Relaxed structures: InAs0.875P0.125/InAs0.25P0.75 on InAs0.25P0.75(001)

Each layer is strained to the substrate's lattice, and an alloy is one quasirandom cell.

Bulk InAs0.875P0.125, strained in its (001) plane (InAs0.875P0.125), relaxed in r2SCAN+rVV10:
{"group": "C2", "cell": {"a": 11.87, "b": 11.87, "c": 12.402, "beta": 90.0}, "sites": [["As", "4c", 0.124, 0.6253, 0.626], ["As", "4c", 0.1247, 0.874, 0.374], ["As", "4c", 0.1248, 0.3759, 0.8763], ["As", "4c", 0.1253, 0.376, 0.374], ["As", "4c", 0.1253, 0.8741, 0.8758], ["As", "4c", 0.126, 0.1253, 0.124], ["As", "4c", 0.126, 0.1247, 0.6261], ["In", "2a", 0, 0.505, 0], ["In", "2a", 0, 0.9998, 0], ["In", "2b", 0, 0.5, 0.5], ["In", "2b", 0, 0.9993, 0.5], ["In", "4c", 0.0002, 0.2505, 0.2492], ["In", "4c", 0.0025, 0.7475, 0.2467], ["In", "4c", 0.247, 0.5022, 0.2459], ["In", "4c", 0.2473, 0.7476, 0.0032], ["In", "4c", 0.2496, 0.7504, 0.5007], ["In", "4c", 0.2499, 0.4999, 0.7501], ["P", "4c", 0.1239, 0.6248, 0.1239]]}

A superlattice of the two layers (27 As, 48 In and 21 P atoms), relaxed in r2SCAN:
96
Lattice="8.3934 0 0 0 8.3934 0 0 0 36.4023" pbc="T T T"
In 4.201 0.001 0.72
In 4.249 4.195 0.779
In 8.339 4.228 0.818
In 8.391 8.36 0.76
As 2.107 4.198 2.299
P 6.284 4.2 2.323
As 2.109 8.391 2.296
As 6.285 8.393 2.304
In 6.297 2.137 3.825
In 6.285 6.259 3.827
In 2.095 2.099 3.857
In 2.107 6.294 3.859
As 4.205 2.103 5.401
As 8.384 2.103 5.415
As 4.204 6.291 5.41
As 8.384 6.291 5.395
In 4.201 0.002 6.961
In 0 4.208 6.975
In 4.196 4.195 6.967
In 8.388 8.383 6.969
As 2.104 4.208 8.53
As 6.289 4.208 8.531
As 2.104 8.382 8.531
As 6.289 8.382 8.531
In 2.1 2.103 10.076
In 6.294 2.098 10.07
In 2.142 6.29 10.118
In 6.254 6.295 10.111
As 4.201 2.105 11.632
As 8.389 2.107 11.629
P 4.202 6.286 11.631
As 8.39 6.287 11.629
In 4.198 8.35 13.132
In -0.001 0 13.173
In 4.232 4.238 13.163
In 8.356 4.198 13.203
As 2.108 4.2 14.706
P 6.284 4.202 14.685
As 2.11 8.391 14.713
As 6.284 8.391 14.712
In 6.283 2.155 16.211
In 6.3 6.242 16.212
In 2.11 2.102 16.271
In 2.092 6.293 16.271
As 4.217 2.119 17.813
As 8.372 2.119 17.792
As 4.217 6.276 17.789
As 8.372 6.276 17.809
In 8.336 0.006 19.337
In 4.252 8.383 19.328
In 4.2 4.209 19.387
In 8.39 4.192 19.395
P 2.104 4.203 20.85
As 2.103 8.389 20.825
P 6.289 4.202 20.857
P 6.288 8.388 20.856
In 2.142 2.135 22.335
In 6.253 2.1 22.308
In 6.293 6.293 22.33
In 2.099 6.261 22.357
P 4.204 2.103 23.831
As 8.387 2.102 23.826
P 4.202 6.291 23.803
P 8.386 6.29 23.801
In 4.201 4.21 25.284
In 8.389 4.248 25.32
In 0.001 8.34 25.313
In 4.196 8.38 25.277
P 2.107 4.223 26.759
P 6.286 4.223 26.758
P 2.107 8.366 26.757
P 6.287 8.366 26.757
In 2.098 2.097 28.177
In 6.295 2.102 28.17
In 2.104 6.295 28.264
In 6.29 6.29 28.256
As 4.201 2.105 29.731
As 8.389 2.104 29.729
P 4.201 6.288 29.721
P 8.389 6.288 29.723
In 4.198 4.249 31.243
In 4.232 8.341 31.216
In 8.356 8.349 31.224
In -0.001 4.241 31.252
P 2.105 4.225 32.711
P 6.289 4.222 32.708
As 2.103 8.37 32.738
P 6.288 8.368 32.717
In 6.251 2.102 34.138
In 2.146 2.154 34.195
In 6.298 6.29 34.21
In 2.094 6.243 34.267
P 4.218 2.118 35.68
As 8.376 2.118 35.671
P 4.215 6.275 35.696
P 8.374 6.274 35.702
